Relaxed crystal structures

Ca6TiO8 (Fm-3m), relaxed in r2SCAN+rVV10:
{"group": "Fm-3m", "cell": {"a": 9.388}, "sites": [["Ca", "24d", 0, 0.25, 0.25], ["Ti", "4a", 0, 0, 0], ["O", "8c", 0.25, 0.25, 0.25], ["O", "24e", 0.2134, 0, 0]]}

Ti3GeO8 (C222), relaxed in r2SCAN+rVV10:
{"group": "C222", "cell": {"a": 5.29, "b": 9.525, "c": 5.29}, "sites": [["Ti", "2a", 0, 0, 0], ["Ti", "4k", 0.25, 0.25, 0.7497], ["Ge", "2c", 0.5, 0, 0.5], ["O", "4g", 0, 0.2053, 0], ["O", "4h", 0, 0.3004, 0.5], ["O", "8l", 0.2472, 0.4599, 0.7455]]}

Ti3GeO8 (Cmmm), relaxed in r2SCAN+rVV10:
{"group": "Cmmm", "cell": {"a": 6.411, "b": 6.423, "c": 5.873}, "sites": [["Ge", "2a", 0, 0, 0], ["Ti", "2d", 0, 0, 0.5], ["Ti", "4l", 0, 0.5, 0.2479], ["O", "4g", 0.2988, 0, 0], ["O", "4h", 0.3048, 0, 0.5], ["O", "8n", 0, 0.1931, 0.2425]]}

Y2TiO5 (Pnma), relaxed in r2SCAN+rVV10:
{"group": "Pnma", "cell": {"a": 10.302, "b": 3.679, "c": 11.215}, "sites": [["Y", "4c", 0.1162, 0.25, 0.2234], ["Y", "4c", 0.1362, 0.25, 0.5565], ["Ti", "4c", 0.1725, 0.25, 0.8815], ["O", "4c", 0.0046, 0.25, 0.8472], ["O", "4c", 0.2249, 0.25, 0.0435], ["O", "4c", 0.2549, 0.25, 0.7302], ["O", "4c", 0.2661, 0.25, 0.3841], ["O", "4c", 0.4945, 0.25, 0.1054]]}

Ba2Ti11O24 (P1), relaxed in r2SCAN+rVV10:
{"group": "P1", "cell": {"a": 7.098, "b": 7.403, "c": 8.876, "alpha": 77.9, "beta": 77.59, "gamma": 84.4}, "sites": [["Ba", "1a", 0.0002, -0.0147, 0.0115], ["Ba", "1a", 0.0166, 0.0109, 0.4379], ["Ti", "1a", 0.2057, 0.5447, 0.7562], ["Ti", "1a", 0.2127, 0.5427, 0.4204], ["Ti", "1a", 0.221, 0.5209, 0.0924], ["Ti", "1a", 0.5021, 0.1661, 0.9462], ["Ti", "1a", 0.501, 0.1855, 0.6047], ["Ti", "1a", 0.5224, 0.1695, 0.265], ["Ti", "1a", 0.5347, 0.8201, 0.4818], ["Ti", "1a", 0.5349, 0.8184, 0.8378], ["Ti", "1a", 0.8264, 0.4905, 0.3247], ["Ti", "1a", 0.8283, 0.4845, 0.0043], ["Ti", "1a", 0.8431, 0.4563, 0.6692], ["O", "1a", 0.0451, 0.6427, 0.9318], ["O", "1a", 0.046, 0.6474, 0.603], ["O", "1a", 0.053, 0.6512, 0.2642], ["O", "1a", 0.3258, 0.3985, 0.5955], ["O", "1a", 0.3305, 0.3978, 0.9237], ["O", "1a", 0.3435, 0.4087, 0.2621], ["O", "1a", 0.3627, 0.0917, 0.1491], ["O", "1a", 0.3655, 0.0675, 0.8158], ["O", "1a", 0.3735, 0.0721, 0.4735], ["O", "1a", 0.3494, 0.7321, 0.0133], ["O", "1a", 0.3548, 0.7431, 0.3884], ["O", "1a", 0.3757, 0.7314, 0.697], ["O", "1a", 0.6525, 0.2828, 0.7242], ["O", "1a", 0.6635, 0.2838, 0.4012], ["O", "1a", 0.6728, 0.2673, 0.0569], ["O", "1a", 0.6539, 0.9467, 0.6181], ["O", "1a", 0.6702, 0.9546, 0.9278], ["O", "1a", 0.6903, 0.962, 0.2993], ["O", "1a", 0.7047, 0.605, 0.8322], ["O", "1a", 0.7112, 0.6151, 0.4971], ["O", "1a", 0.7107, 0.6047, 0.1625], ["O", "1a", 0.985, 0.3549, 0.8256], ["O", "1a", 0.9876, 0.3565, 0.1631], ["O", "1a", 0.9881, 0.3621, 0.4929]]}
